Relaxed structures from a DFT study of these cases:
- CF3C2H4SH adsorbed on bare W(110)
- the reaction CF3C2H4SH → C3H4F3S* + H* (by S-H scission) on bare W(110)
- the reaction CF3C2H4SH → C3H4F3S* + H* (by C-H scission) on bare W(110)

They can include metastable forms and reference structures, such as a clean host or a free molecule. Learned potentials proposed many of the starting structures, and made any amorphous part.

A slab (C3F3H5SW64), relaxed in r2SCAN+rVV10 with the first 32 atoms held:
76
Lattice="10.9511 0 0 -3.6504 10.3248 0 0 0 27.5" pbc="T T F"
W 0.913 1.291 6
W 3.65 1.291 6
W 6.388 1.291 6
W 9.126 1.291 6
W 0 3.872 6
W 2.738 3.872 6
W 5.476 3.872 6
W 8.213 3.872 6
W -0.913 6.453 6
W 1.825 6.453 6
W 4.563 6.453 6
W 7.301 6.453 6
W -1.825 9.034 6
W 0.913 9.034 6
W 3.65 9.034 6
W 6.388 9.034 6
W 0 0 8.235
W 2.738 0 8.235
W 5.476 0 8.235
W 8.213 0 8.235
W -0.913 2.581 8.235
W 1.825 2.581 8.235
W 4.563 2.581 8.235
W 7.301 2.581 8.235
W -1.825 5.162 8.235
W 0.913 5.162 8.235
W 3.65 5.162 8.235
W 6.388 5.162 8.235
W -2.738 7.744 8.235
W 0 7.744 8.235
W 2.738 7.744 8.235
W 5.476 7.744 8.235
W 0.912 1.287 10.482
W 3.652 1.288 10.475
W 6.387 1.293 10.475
W 9.127 1.294 10.482
W -0.002 3.873 10.477
W 2.739 3.858 10.47
W 5.468 3.875 10.483
W 8.212 3.872 10.478
W 1.834 6.45 10.486
W -0.915 6.456 10.47
W 4.556 6.455 10.488
W 7.302 6.45 10.471
W -1.825 9.034 10.478
W 0.92 9.032 10.481
W 3.651 9.048 10.469
W 6.39 9.032 10.48
W -0.001 0.002 12.647
W 8.21 0.007 12.635
W -0.911 2.581 12.647
W 1.829 2.572 12.634
W 4.569 2.581 12.644
W 7.302 2.585 12.642
W 0.889 5.149 12.612
W 6.407 5.172 12.646
W 9.122 5.167 12.643
W -2.732 7.741 12.647
W -0.016 7.736 12.641
W 5.504 7.757 12.615
W -0.913 10.32 12.643
W 1.82 10.322 12.645
W 3.683 5.134 12.706
W 2.705 7.769 12.702
S 3.19 6.459 14.683
H 1.229 5.395 15.447
H 4.184 6.805 15.544
H 0.849 7.927 15.634
C 1.913 6.074 15.964
C 1.16 7.289 16.47
H 2.423 5.523 16.756
F 3.073 8.635 16.866
H 0.258 6.964 16.993
C 1.949 8.139 17.43
F 1.228 9.18 17.866
F 2.34 7.436 18.514

A slab (C3F3H5SW64), relaxed in r2SCAN+rVV10 with the first 32 atoms held:
76
Lattice="10.9511 0 0 -3.6504 10.3248 0 0 0 27.5" pbc="T T F"
W 0.913 1.291 6
W 3.65 1.291 6
W 6.388 1.291 6
W 9.126 1.291 6
W 0 3.872 6
W 2.738 3.872 6
W 5.476 3.872 6
W 8.213 3.872 6
W -0.913 6.453 6
W 1.825 6.453 6
W 4.563 6.453 6
W 7.301 6.453 6
W -1.825 9.034 6
W 0.913 9.034 6
W 3.65 9.034 6
W 6.388 9.034 6
W 0 0 8.235
W 2.738 0 8.235
W 5.476 0 8.235
W 8.213 0 8.235
W -0.913 2.581 8.235
W 1.825 2.581 8.235
W 4.563 2.581 8.235
W 7.301 2.581 8.235
W -1.825 5.162 8.235
W 0.913 5.162 8.235
W 3.65 5.162 8.235
W 6.388 5.162 8.235
W -2.738 7.744 8.235
W 0 7.744 8.235
W 2.738 7.744 8.235
W 5.476 7.744 8.235
W 0.91 1.292 10.477
W 3.652 1.276 10.467
W 6.381 1.294 10.482
W 9.125 1.291 10.479
W -0.002 3.875 10.469
W 2.746 3.869 10.487
W 5.469 3.875 10.487
W 8.215 3.869 10.471
W 1.832 6.45 10.483
W -0.912 6.453 10.479
W 4.562 6.466 10.47
W 7.303 6.451 10.48
W -1.827 9.03 10.482
W 0.915 9.031 10.475
W 3.65 9.037 10.475
W 6.39 9.038 10.483
W 0.002 0 12.648
W 5.481 0 12.645
W 8.214 0.003 12.642
W 1.8 2.571 12.609
W 7.319 2.59 12.645
W 10.034 2.586 12.641
W -1.819 5.161 12.645
W 0.898 5.157 12.643
W 6.416 5.176 12.614
W -2.739 7.746 12.648
W 0 7.743 12.644
W 2.734 7.743 12.645
W 5.473 7.751 12.636
W -0.908 10.317 12.632
W 4.595 2.554 12.703
W 3.618 5.189 12.707
S 4.102 3.853 14.684
H 1.936 3.293 15.436
H 5.109 4.147 15.556
H 3.397 1.256 15.775
C 2.891 3.341 15.97
C 3.274 2.001 16.568
H 2.844 4.145 16.707
F 1.023 1.355 16.886
H 4.209 2.06 17.13
C 2.208 1.495 17.507
F 2.54 0.3 18.02
F 2.014 2.337 18.544

A slab (C3F3H5SW64), relaxed in r2SCAN+rVV10 with the first 32 atoms held:
76
Lattice="10.9511 0 0 -3.6504 10.3248 0 0 0 27.5" pbc="T T F"
W 0.913 1.291 6
W 3.65 1.291 6
W 6.388 1.291 6
W 9.126 1.291 6
W 0 3.872 6
W 2.738 3.872 6
W 5.476 3.872 6
W 8.213 3.872 6
W -0.913 6.453 6
W 1.825 6.453 6
W 4.563 6.453 6
W 7.301 6.453 6
W -1.825 9.034 6
W 0.913 9.034 6
W 3.65 9.034 6
W 6.388 9.034 6
W 0 0 8.235
W 2.738 0 8.235
W 5.476 0 8.235
W 8.213 0 8.235
W -0.913 2.581 8.235
W 1.825 2.581 8.235
W 4.563 2.581 8.235
W 7.301 2.581 8.235
W -1.825 5.162 8.235
W 0.913 5.162 8.235
W 3.65 5.162 8.235
W 6.388 5.162 8.235
W -2.738 7.744 8.235
W 0 7.744 8.235
W 2.738 7.744 8.235
W 5.476 7.744 8.235
W 0.908 1.291 10.477
W 3.633 1.277 10.454
W 6.376 1.294 10.484
W 9.117 1.297 10.486
W 0.002 3.868 10.471
W 2.744 3.865 10.487
W 5.479 3.869 10.484
W 8.206 3.882 10.485
W 1.834 6.447 10.483
W 4.571 6.45 10.487
W -0.906 6.453 10.48
W 7.308 6.475 10.451
W -1.824 9.035 10.478
W 0.915 9.028 10.48
W 3.654 9.034 10.471
W 6.386 9.039 10.477
W 1.818 2.575 12.645
W 0.914 5.146 12.644
W -1.819 5.168 12.629
W -2.737 7.74 12.631
W -0.001 7.743 12.643
W 2.754 7.749 12.642
W 5.479 7.752 12.644
W -3.632 10.312 12.64
W -0.909 10.323 12.632
W 1.823 10.317 12.627
W -0.906 2.586 12.664
W 4.527 2.557 12.671
W 7.321 2.569 12.709
W 3.609 5.193 12.666
W 6.402 5.207 12.672
W 4.562 10.32 12.665
H 8.586 1.671 13.799
S 5.878 3.598 14.396
H 8.4 3.551 15.931
C 6.258 3.469 16.201
H 7.638 5.13 16.152
H 6.221 2.403 16.429
C 7.614 4.085 16.472
H 5.45 3.99 16.716
C 7.957 4.046 17.939
F 9.161 4.593 18.168
F 7.992 2.784 18.411
F 7.059 4.721 18.683

A slab (C3F3H5SW64), relaxed in r2SCAN+rVV10 with the first 32 atoms held:
76
Lattice="10.9511 0 0 -3.6504 10.3248 0 0 0 27.5" pbc="T T F"
W 0.913 1.291 6
W 3.65 1.291 6
W 6.388 1.291 6
W 9.126 1.291 6
W 0 3.872 6
W 2.738 3.872 6
W 5.476 3.872 6
W 8.213 3.872 6
W -0.913 6.453 6
W 1.825 6.453 6
W 4.563 6.453 6
W 7.301 6.453 6
W -1.825 9.034 6
W 0.913 9.034 6
W 3.65 9.034 6
W 6.388 9.034 6
W 0 0 8.235
W 2.738 0 8.235
W 5.476 0 8.235
W 8.213 0 8.235
W -0.913 2.581 8.235
W 1.825 2.581 8.235
W 4.563 2.581 8.235
W 7.301 2.581 8.235
W -1.825 5.162 8.235
W 0.913 5.162 8.235
W 3.65 5.162 8.235
W 6.388 5.162 8.235
W -2.738 7.744 8.235
W 0 7.744 8.235
W 2.738 7.744 8.235
W 5.476 7.744 8.235
W 0.915 1.284 10.48
W 3.654 1.29 10.471
W 6.386 1.295 10.477
W 9.127 1.291 10.479
W -0.017 3.858 10.453
W 2.726 3.875 10.484
W 5.467 3.878 10.486
W 8.209 3.872 10.477
W -0.907 6.447 10.487
W 7.303 6.449 10.471
W 1.828 6.451 10.484
W 4.555 6.463 10.485
W -1.816 9.028 10.483
W 0.921 9.031 10.487
W 6.395 9.034 10.479
W 3.658 9.056 10.451
W 0 -0.001 12.642
W 2.754 0.005 12.643
W 5.478 0.008 12.644
W -0.91 2.58 12.632
W 1.823 2.574 12.627
W 7.319 2.568 12.64
W 9.118 5.157 12.644
W 5.482 7.749 12.627
W 8.215 7.727 12.644
W 4.563 10.322 12.631
W 4.562 2.576 12.665
W 0.876 5.137 12.67
W 3.669 5.151 12.71
W 6.394 5.166 12.664
W -0.042 7.774 12.667
W 2.75 7.788 12.67
H 4.936 4.255 13.799
S 2.223 6.179 14.394
H 4.724 6.148 15.944
C 2.582 6.051 16.204
H 3.954 7.719 16.2
H 2.542 4.985 16.43
C 3.934 6.666 16.494
H 1.767 6.57 16.709
C 4.272 6.592 17.961
F 5.473 7.138 18.207
F 4.311 5.318 18.401
F 3.368 7.245 18.717

A slab (C3F3H5SW64), relaxed in r2SCAN+rVV10 with the first 32 atoms held:
76
Lattice="10.9511 0 0 -3.6504 10.3248 0 0 0 27.5" pbc="T T F"
W 0.913 1.291 6
W 3.65 1.291 6
W 6.388 1.291 6
W 9.126 1.291 6
W 0 3.872 6
W 2.738 3.872 6
W 5.476 3.872 6
W 8.213 3.872 6
W -0.913 6.453 6
W 1.825 6.453 6
W 4.563 6.453 6
W 7.301 6.453 6
W -1.825 9.034 6
W 0.913 9.034 6
W 3.65 9.034 6
W 6.388 9.034 6
W 0 0 8.235
W 2.738 0 8.235
W 5.476 0 8.235
W 8.213 0 8.235
W -0.913 2.581 8.235
W 1.825 2.581 8.235
W 4.563 2.581 8.235
W 7.301 2.581 8.235
W -1.825 5.162 8.235
W 0.913 5.162 8.235
W 3.65 5.162 8.235
W 6.388 5.162 8.235
W -2.738 7.744 8.235
W 0 7.744 8.235
W 2.738 7.744 8.235
W 5.476 7.744 8.235
W 0.911 1.288 10.481
W 3.653 1.29 10.48
W 6.392 1.29 10.472
W 9.125 1.291 10.479
W -0.003 3.872 10.476
W 2.726 3.869 10.47
W 5.47 3.877 10.486
W 8.208 3.878 10.483
W 1.83 6.447 10.482
W 4.568 6.446 10.486
W -0.909 6.452 10.475
W 7.315 6.457 10.466
W -1.822 9.037 10.482
W 0.913 9.034 10.479
W 3.647 9.035 10.47
W 6.386 9.036 10.476
W 0.001 0 12.647
W 2.735 -0.001 12.648
W 8.209 0.003 12.643
W 1.816 2.58 12.635
W 4.558 2.55 12.613
W 7.302 2.56 12.645
W 10.037 2.578 12.644
W 0.913 5.166 12.644
W 9.126 5.155 12.645
W -2.729 7.743 12.631
W 0.001 7.744 12.644
W 2.739 7.76 12.643
W 5.478 7.771 12.611
W 1.829 10.32 12.645
W 6.422 5.142 12.701
W 3.615 5.185 12.707
S 5.038 5.145 14.687
H 5.09 4.079 15.528
H 4.733 7.341 15.473
H 7.223 6.797 15.712
C 5.108 6.454 15.991
C 6.503 6.704 16.532
H 4.391 6.171 16.764
F 7.115 4.436 16.868
H 6.507 7.645 17.087
C 7.001 5.639 17.472
F 8.208 5.952 17.965
F 6.168 5.466 18.521

A slab (C3F3H5SW64), relaxed in r2SCAN+rVV10 with the first 32 atoms held:
76
Lattice="10.9511 0 0 -3.6504 10.3248 0 0 0 27.5" pbc="T T F"
W 0.913 1.291 6
W 3.65 1.291 6
W 6.388 1.291 6
W 9.126 1.291 6
W 0 3.872 6
W 2.738 3.872 6
W 5.476 3.872 6
W 8.213 3.872 6
W -0.913 6.453 6
W 1.825 6.453 6
W 4.563 6.453 6
W 7.301 6.453 6
W -1.825 9.034 6
W 0.913 9.034 6
W 3.65 9.034 6
W 6.388 9.034 6
W 0 0 8.235
W 2.738 0 8.235
W 5.476 0 8.235
W 8.213 0 8.235
W -0.913 2.581 8.235
W 1.825 2.581 8.235
W 4.563 2.581 8.235
W 7.301 2.581 8.235
W -1.825 5.162 8.235
W 0.913 5.162 8.235
W 3.65 5.162 8.235
W 6.388 5.162 8.235
W -2.738 7.744 8.235
W 0 7.744 8.235
W 2.738 7.744 8.235
W 5.476 7.744 8.235
W 0.911 1.287 10.482
W 3.652 1.288 10.474
W 6.387 1.293 10.474
W 9.128 1.294 10.482
W -0.002 3.873 10.477
W 2.74 3.858 10.47
W 5.469 3.875 10.483
W 8.212 3.872 10.479
W 1.834 6.45 10.485
W -0.915 6.456 10.47
W 4.556 6.456 10.488
W 7.302 6.45 10.472
W -1.825 9.034 10.478
W 0.919 9.032 10.481
W 3.651 9.048 10.468
W 6.39 9.032 10.48
W -0.001 0.002 12.648
W 8.21 0.006 12.635
W -0.911 2.58 12.646
W 1.829 2.572 12.634
W 4.568 2.58 12.644
W 7.301 2.583 12.642
W 0.889 5.15 12.611
W 6.406 5.171 12.646
W 9.121 5.166 12.643
W -2.732 7.742 12.646
W -0.017 7.739 12.64
W 5.502 7.756 12.616
W -0.914 10.322 12.643
W 1.821 10.322 12.643
W 3.683 5.132 12.705
W 2.706 7.767 12.703
S 3.156 6.441 14.681
H 1.144 5.423 15.407
H 4.129 6.779 15.576
H 0.845 7.919 15.665
C 1.872 6.044 15.939
C 1.232 7.304 16.485
H 2.36 5.441 16.706
F -0.879 6.278 16.768
H 1.946 7.908 17.05
C 0.076 6.986 17.399
F -0.495 8.107 17.867
F 0.467 6.258 18.467

A slab (C3F3H5SW64), relaxed in r2SCAN+rVV10 with the first 32 atoms held:
76
Lattice="10.9511 0 0 -3.6504 10.3248 0 0 0 27.5" pbc="T T F"
W 0.913 1.291 6
W 3.65 1.291 6
W 6.388 1.291 6
W 9.126 1.291 6
W 0 3.872 6
W 2.738 3.872 6
W 5.476 3.872 6
W 8.213 3.872 6
W -0.913 6.453 6
W 1.825 6.453 6
W 4.563 6.453 6
W 7.301 6.453 6
W -1.825 9.034 6
W 0.913 9.034 6
W 3.65 9.034 6
W 6.388 9.034 6
W 0 0 8.235
W 2.738 0 8.235
W 5.476 0 8.235
W 8.213 0 8.235
W -0.913 2.581 8.235
W 1.825 2.581 8.235
W 4.563 2.581 8.235
W 7.301 2.581 8.235
W -1.825 5.162 8.235
W 0.913 5.162 8.235
W 3.65 5.162 8.235
W 6.388 5.162 8.235
W -2.738 7.744 8.235
W 0 7.744 8.235
W 2.738 7.744 8.235
W 5.476 7.744 8.235
W 0.917 1.282 10.485
W 3.645 1.294 10.486
W 6.384 1.297 10.488
W 9.127 1.291 10.468
W 0.006 3.866 10.477
W 2.747 3.87 10.485
W 5.492 3.886 10.46
W 8.219 3.869 10.478
W -0.911 6.449 10.478
W 1.822 6.453 10.469
W 4.559 6.459 10.479
W 7.299 6.454 10.481
W -1.83 9.015 10.46
W 0.905 9.037 10.486
W 3.645 9.04 10.479
W 6.383 9.034 10.48
W 8.214 0.009 12.646
W 7.319 2.568 12.65
W 10.039 2.573 12.646
W -1.817 5.155 12.639
W 0.914 5.163 12.645
W 3.624 5.188 12.628
W 6.381 5.174 12.647
W -0.001 7.746 12.645
W 2.726 7.745 12.647
W 5.47 7.734 12.643
W 8.21 7.736 12.632
W 7.288 10.323 12.629
W 1.785 2.617 12.688
W 4.579 2.604 12.708
W -0.911 10.294 12.678
W 1.875 10.288 12.653
H 6.044 3.471 13.759
S 3.169 1.619 14.416
H 2.183 3.98 15.851
C 2.853 1.959 16.207
H 3.91 3.846 16.2
H 1.865 1.544 16.405
C 2.924 3.45 16.456
H 3.611 1.404 16.761
C 2.658 3.782 17.902
F 2.72 5.106 18.114
F 1.436 3.369 18.292
F 3.552 3.2 18.726

A slab (C3F3H5SW64), relaxed in r2SCAN+rVV10 with the first 32 atoms held:
76
Lattice="10.9511 0 0 -3.6504 10.3248 0 0 0 27.5" pbc="T T F"
W 0.913 1.291 6
W 3.65 1.291 6
W 6.388 1.291 6
W 9.126 1.291 6
W 0 3.872 6
W 2.738 3.872 6
W 5.476 3.872 6
W 8.213 3.872 6
W -0.913 6.453 6
W 1.825 6.453 6
W 4.563 6.453 6
W 7.301 6.453 6
W -1.825 9.034 6
W 0.913 9.034 6
W 3.65 9.034 6
W 6.388 9.034 6
W 0 0 8.235
W 2.738 0 8.235
W 5.476 0 8.235
W 8.213 0 8.235
W -0.913 2.581 8.235
W 1.825 2.581 8.235
W 4.563 2.581 8.235
W 7.301 2.581 8.235
W -1.825 5.162 8.235
W 0.913 5.162 8.235
W 3.65 5.162 8.235
W 6.388 5.162 8.235
W -2.738 7.744 8.235
W 0 7.744 8.235
W 2.738 7.744 8.235
W 5.476 7.744 8.235
W 0.905 1.292 10.479
W 3.646 1.279 10.476
W 6.379 1.297 10.492
W 9.116 1.299 10.484
W -0.003 3.872 10.473
W 2.737 3.855 10.479
W 5.472 3.872 10.494
W 8.21 3.875 10.488
W 1.834 6.444 10.477
W 4.569 6.446 10.478
W -0.905 6.452 10.476
W 7.32 6.467 10.46
W -1.823 9.035 10.479
W 0.915 9.028 10.472
W 3.648 9.036 10.462
W 6.387 9.037 10.475
W 10.945 0.006 12.644
W 1.808 2.588 12.643
W 10.031 2.581 12.648
W -1.817 5.161 12.647
W 0.919 5.155 12.642
W 6.451 5.184 12.647
W 0.005 7.737 12.634
W 2.751 7.743 12.627
W -2.721 7.752 12.627
W 5.479 7.781 12.615
W -0.917 10.304 12.639
W 1.854 10.28 12.649
W 4.575 10.322 12.632
W 7.29 2.544 12.705
W 4.586 2.564 12.735
W 3.621 5.192 12.703
H 3.086 1.678 13.723
S 5.08 5.158 14.614
C 5.621 2.494 14.809
H 6.757 2.497 14.792
F 5.641 0.088 15.034
H 5.085 6.099 15.603
C 5.342 1.286 15.669
C 5.243 3.695 15.688
F 4.063 1.177 16.049
H 4.27 3.548 16.157
H 5.993 3.93 16.449
F 6.084 1.252 16.795

A slab (C3F3H5SW64), relaxed in r2SCAN+rVV10 with the first 32 atoms held:
76
Lattice="10.9511 0 0 -3.6504 10.3248 0 0 0 27.5" pbc="T T F"
W 0.913 1.291 6
W 3.65 1.291 6
W 6.388 1.291 6
W 9.126 1.291 6
W 0 3.872 6
W 2.738 3.872 6
W 5.476 3.872 6
W 8.213 3.872 6
W -0.913 6.453 6
W 1.825 6.453 6
W 4.563 6.453 6
W 7.301 6.453 6
W -1.825 9.034 6
W 0.913 9.034 6
W 3.65 9.034 6
W 6.388 9.034 6
W 0 0 8.235
W 2.738 0 8.235
W 5.476 0 8.235
W 8.213 0 8.235
W -0.913 2.581 8.235
W 1.825 2.581 8.235
W 4.563 2.581 8.235
W 7.301 2.581 8.235
W -1.825 5.162 8.235
W 0.913 5.162 8.235
W 3.65 5.162 8.235
W 6.388 5.162 8.235
W -2.738 7.744 8.235
W 0 7.744 8.235
W 2.738 7.744 8.235
W 5.476 7.744 8.235
W 0.91 1.292 10.477
W 3.652 1.276 10.467
W 6.381 1.293 10.482
W 9.125 1.291 10.478
W -0.002 3.875 10.47
W 2.746 3.869 10.487
W 5.469 3.875 10.487
W 8.216 3.869 10.471
W -0.912 6.453 10.478
W 1.832 6.45 10.483
W 4.562 6.466 10.47
W 7.302 6.451 10.48
W -1.827 9.031 10.482
W 0.915 9.031 10.474
W 3.65 9.036 10.475
W 6.39 9.038 10.483
W 0.001 0 12.648
W 5.481 0 12.643
W 8.214 0.003 12.642
W 1.799 2.57 12.61
W 7.32 2.589 12.645
W 10.033 2.585 12.643
W -1.819 5.16 12.645
W 0.896 5.156 12.643
W 6.415 5.176 12.614
W -2.739 7.745 12.647
W -0.001 7.742 12.644
W 2.733 7.742 12.644
W 5.473 7.75 12.636
W -0.908 10.316 12.631
W 4.595 2.553 12.702
W 3.618 5.188 12.707
S 4.096 3.849 14.684
H 1.926 3.296 15.429
H 5.1 4.143 15.559
H 3.377 1.246 15.749
C 2.881 3.332 15.964
C 3.254 1.984 16.549
H 2.839 4.129 16.708
F 1 1.338 16.844
H 4.186 2.032 17.117
C 2.18 1.473 17.476
F 2.507 0.273 17.983
F 1.978 2.308 18.518
